Relaxed surfaces of AlPd5Ni4Ti2 (P4/mmm)

Miller indices refer to the conventional cell with roughly a = 3.8 Å, c = 11.2 Å. A slab's termination, or an adsorbate's site, needn't be the most stable one. Unless it was free, the lattice is the bulk crystal's, which may come from another functional.

A (113) slab (5 Al, 20 Ni, 25 Pd and 10 Ti atoms), relaxed in r2SCAN:
60
Lattice="5.3358 0 0 2.6679 13.6873 0 0 0 23.5973" pbc="T T F"
Pd 2.668 2.802 7.297
Pd 1.323 5.293 7.326
Pd 4.012 5.293 7.326
Ni 1.391 0.586 7.53
Ni 3.945 0.586 7.53
Ti 5.336 2.819 7.487
Pd 5.336 7.715 7.456
Pd 2.668 12.085 7.595
Ti 2.668 7.758 7.653
Ni 3.923 9.865 7.734
Ni 6.748 9.865 7.734
Al 5.336 12.105 7.654
Ti 2.668 1.259 9.461
Ti 5.336 6.133 9.522
Pd 5.336 1.276 9.566
Pd 1.334 3.695 9.553
Pd 4.002 3.695 9.553
Pd 2.668 6.086 9.63
Ni 4.012 8.29 9.657
Ni 6.66 8.29 9.657
Ni 3.993 12.756 9.711
Ni 6.679 12.756 9.711
Pd 5.336 10.538 9.765
Al 2.668 10.57 9.758
Ni 1.334 6.762 11.726
Ni 4.002 6.762 11.726
Ti 2.668 13.402 11.75
Pd 1.334 2.163 11.799
Pd 4.002 2.163 11.799
Ti 2.668 4.612 11.848
Pd 5.336 4.565 11.809
Pd 2.668 9.007 11.799
Al 5.336 9.007 11.799
Pd 5.336 13.449 11.789
Ni 4.002 11.252 11.872
Ni 6.67 11.252 11.872
Al 2.668 7.444 13.839
Pd 5.336 7.476 13.832
Ni 1.343 5.258 13.886
Ni 3.993 5.258 13.886
Ni 4.012 9.724 13.94
Ni 6.66 9.724 13.94
Pd 1.334 0.632 14.045
Pd 4.002 0.632 14.045
Pd 2.668 3.051 14.032
Pd 2.668 11.928 13.967
Ti 5.336 3.068 14.137
Ti 5.336 11.881 14.075
Al 5.336 5.909 15.944
Ni 3.923 8.149 15.864
Ni 6.748 8.149 15.864
Ti 2.668 10.256 15.944
Pd 2.668 5.929 16.002
Ti 2.668 1.508 16.11
Ni 1.277 3.741 16.067
Ni 4.059 3.741 16.067
Pd 5.336 10.299 16.141
Pd 5.336 1.524 16.3
Pd 4.012 12.721 16.271
Pd 6.659 12.721 16.271

A (001) slab (1 Al, 4 Ni, 5 Pd and 2 Ti atoms), relaxed in r2SCAN with the first 4 atoms held:
12
Lattice="3.773 0 0 0 3.773 0 0 0 23.7875" pbc="T T F"
Ni 1.887 0 11.123
Ni 0 1.887 11.123
Al 0 0 12.902
Pd 1.887 1.887 12.902
Pd 1.887 0 7.416
Pd 0 1.887 7.416
Ti 0 0 9.331
Pd 1.887 1.887 9.382
Ni 1.887 0 14.715
Ni 0 1.887 14.715
Ti 0 0 16.274
Pd 1.887 1.887 16.483

A (112) slab (5 Al, 20 Ni, 25 Pd and 10 Ti atoms), relaxed in r2SCAN with the first 22 atoms held:
60
Lattice="5.3358 0 0 0 12.3188 0 0 0 26.2915" pbc="T T F"
Pd 1.334 4.426 10.957
Pd 4.002 4.426 10.957
Pd 0 2.031 11.286
Ti 2.668 1.995 11.269
Ni 1.334 12.189 11.728
Ni 4.002 12.189 11.728
Al 0 10.008 12.159
Pd 2.668 10.008 12.159
Ni 1.334 7.826 12.591
Ni 4.002 7.826 12.591
Pd 0 5.665 13.032
Ti 2.668 5.701 13.05
Pd 1.334 3.27 13.362
Pd 4.002 3.27 13.362
Ti 0 0.839 13.673
Pd 2.668 0.876 13.691
Ni 1.334 11.033 14.132
Ni 4.002 11.033 14.132
Pd 0 8.852 14.564
Al 2.668 8.852 14.564
Ni 1.334 6.671 14.996
Ni 4.002 6.671 14.996
Pd 2.668 12.296 7.464
Al 0 12.199 7.571
Ni 1.419 10.098 7.974
Ni 3.916 10.098 7.974
Pd 0 7.969 8.154
Ti 2.668 8.023 8.339
Pd 1.322 5.589 8.482
Pd 4.014 5.589 8.482
Pd 2.668 3.153 8.866
Ti 0 3.184 9.001
Ni 1.306 1.028 9.336
Ni 4.029 1.028 9.336
Pd 0 11.118 9.848
Al 2.668 11.165 9.81
Ni 1.325 8.928 10.206
Ni 4.01 8.928 10.206
Ti 0 6.806 10.504
Pd 2.668 6.785 10.634
Pd 2.668 4.51 15.429
Ti 0 4.572 15.559
Pd 1.334 2.124 15.803
Pd 4.002 2.124 15.803
Pd 0 12.077 16.082
Ti 2.668 12.058 16.233
Ni 1.365 9.922 16.494
Ni 3.971 9.922 16.494
Al 0 7.653 16.908
Pd 2.668 7.696 16.932
Ni 1.308 5.527 17.357
Ni 4.028 5.527 17.357
Ti 2.668 3.327 17.717
Pd 0 3.388 17.899
Pd 1.344 0.953 18.262
Pd 3.992 0.953 18.262
Ti 0 10.844 18.348
Pd 2.668 10.913 18.59
Ni 1.209 8.831 18.673
Ni 4.127 8.831 18.673

A (100) slab (3 Al, 12 Ni, 15 Pd and 6 Ti atoms), relaxed in r2SCAN with the first 12 atoms held:
36
Lattice="3.773 0 0 0 11.1032 0 0 0 24.1325" pbc="T T F"
Al 0 0 11.123
Ni 1.887 1.779 11.123
Ti 0 3.496 11.123
Pd 1.887 5.552 11.123
Ti 0 7.608 11.123
Ni 1.887 9.324 11.123
Pd 1.887 0 13.01
Ni 0 1.779 13.01
Pd 1.887 3.536 13.01
Pd 0 5.552 13.01
Pd 1.887 7.567 13.01
Ni 0 9.324 13.01
Pd 1.887 5.552 7.182
Al 0 0 7.419
Ti 0 3.403 7.395
Ti 0 7.7 7.395
Ni 1.887 1.729 7.503
Ni 1.887 9.374 7.503
Pd 0 5.552 9.114
Ni 0 1.802 9.236
Pd 1.887 3.581 9.187
Pd 1.887 7.522 9.187
Ni 0 9.301 9.236
Pd 1.887 0 9.321
Al 0 0 14.821
Ni 1.887 1.806 14.876
Ni 1.887 9.297 14.876
Ti 0 3.551 14.991
Pd 1.887 5.552 14.981
Ti 0 7.553 14.991
Ni 0 1.738 16.505
Ni 0 9.365 16.505
Pd 1.887 0 16.643
Pd 1.887 3.469 16.82
Pd 1.887 7.634 16.82
Pd 0 5.552 16.884

A (112) slab (10 Al, 40 Ni, 50 Pd and 20 Ti atoms), relaxed in r2SCAN:
120
Lattice="5.3358 0 0 0 24.6376 0 0 0 26.7233" pbc="T T F"
Pd 2.668 24.629 7.503
Al 0 24.508 7.632
Ni 1.416 22.449 8.047
Ni 3.92 22.449 8.047
Pd 0 7.944 8.114
Ni 1.453 10.051 8.09
Ni 3.883 10.051 8.09
Pd 0 20.313 8.162
Pd 1.324 5.559 8.414
Pd 4.012 5.559 8.414
Ti 2.668 8.029 8.36
Pd 1.324 17.916 8.437
Pd 4.012 17.916 8.437
Ti 2.668 20.368 8.358
Pd 2.668 3.095 8.799
Pd 2.668 15.45 8.805
Ti 0 3.133 8.974
Ti 0 15.506 8.996
Ni 1.312 0.998 9.389
Ni 4.024 0.998 9.389
Ni 1.365 13.317 9.396
Ni 3.971 13.317 9.396
Pd 0 11.166 9.864
Al 2.668 11.215 9.87
Al 2.668 23.485 9.888
Pd 0 23.444 9.965
Ni 1.304 8.926 10.23
Ni 4.032 8.926 10.23
Ni 1.323 21.243 10.239
Ni 4.012 21.243 10.239
Ti 0 6.778 10.435
Ti 0 19.103 10.469
Pd 2.668 6.744 10.582
Pd 2.668 19.078 10.603
Pd 1.336 4.369 10.862
Pd 4 4.369 10.862
Pd 1.336 16.704 10.885
Pd 4 16.704 10.885
Ti 2.668 14.284 11.196
Pd 0 2.013 11.319
Ti 2.668 2.004 11.274
Pd 0 14.332 11.306
Ni 1.336 12.194 11.831
Ni 4 12.194 11.831
Ni 1.361 24.531 11.849
Ni 3.975 24.531 11.849
Al 0 10.029 12.204
Pd 2.668 9.994 12.177
Pd 2.668 22.311 12.214
Al 0 22.328 12.26
Ni 1.321 7.792 12.519
Ni 4.015 7.792 12.519
Ni 1.324 20.11 12.552
Ni 4.012 20.11 12.552
Pd 0 5.623 12.919
Ti 2.668 5.692 13.003
Pd 0 17.946 12.955
Ti 2.668 18 13.016
Pd 1.334 3.27 13.362
Pd 4.002 3.27 13.362
Pd 1.334 15.589 13.362
Pd 4.002 15.589 13.362
Ti 0 0.848 13.721
Ti 0 13.179 13.708
Pd 2.668 0.918 13.805
Pd 2.668 13.233 13.769
Ni 1.344 11.068 14.171
Ni 3.992 11.068 14.171
Ni 1.347 23.386 14.204
Ni 3.989 23.386 14.204
Pd 0 8.868 14.51
Al 2.668 8.85 14.464
Al 2.668 21.149 14.52
Pd 0 21.185 14.547
Ni 1.307 6.648 14.874
Ni 4.029 6.648 14.874
Ni 1.332 18.985 14.893
Ni 4.004 18.985 14.893
Ti 0 4.536 15.45
Pd 2.668 4.528 15.404
Pd 2.668 16.846 15.417
Ti 0 16.894 15.528
Pd 1.332 14.474 15.839
Pd 4.003 14.474 15.839
Pd 1.332 2.172 15.861
Pd 4.004 2.172 15.861
Pd 0 12.1 16.12
Pd 0 24.434 16.142
Ti 2.668 12.076 16.254
Ti 2.668 24.4 16.289
Ni 1.344 9.936 16.484
Ni 3.991 9.936 16.484
Ni 1.364 22.253 16.493
Ni 3.972 22.253 16.493
Al 0 7.693 16.835
Pd 2.668 7.735 16.758
Al 0 19.963 16.854
Pd 2.668 20.013 16.859
Ni 1.356 5.543 17.334
Ni 3.98 5.543 17.334
Ni 1.303 17.861 17.328
Ni 4.033 17.861 17.328
Ti 2.668 3.408 17.75
Ti 2.668 15.673 17.728
Pd 0 3.446 17.924
Pd 0 15.728 17.918
Pd 1.344 0.982 18.309
Pd 3.992 0.982 18.309
Pd 1.344 13.263 18.287
Pd 3.992 13.263 18.287
Ti 0 10.811 18.365
Ti 0 23.149 18.363
Pd 2.668 10.866 18.561
Ni 1.215 21.128 18.633
Ni 4.121 21.128 18.633
Pd 2.668 23.235 18.609
Ni 1.252 8.729 18.677
Ni 4.084 8.729 18.677
Al 2.668 6.671 19.092
Pd 0 6.549 19.22
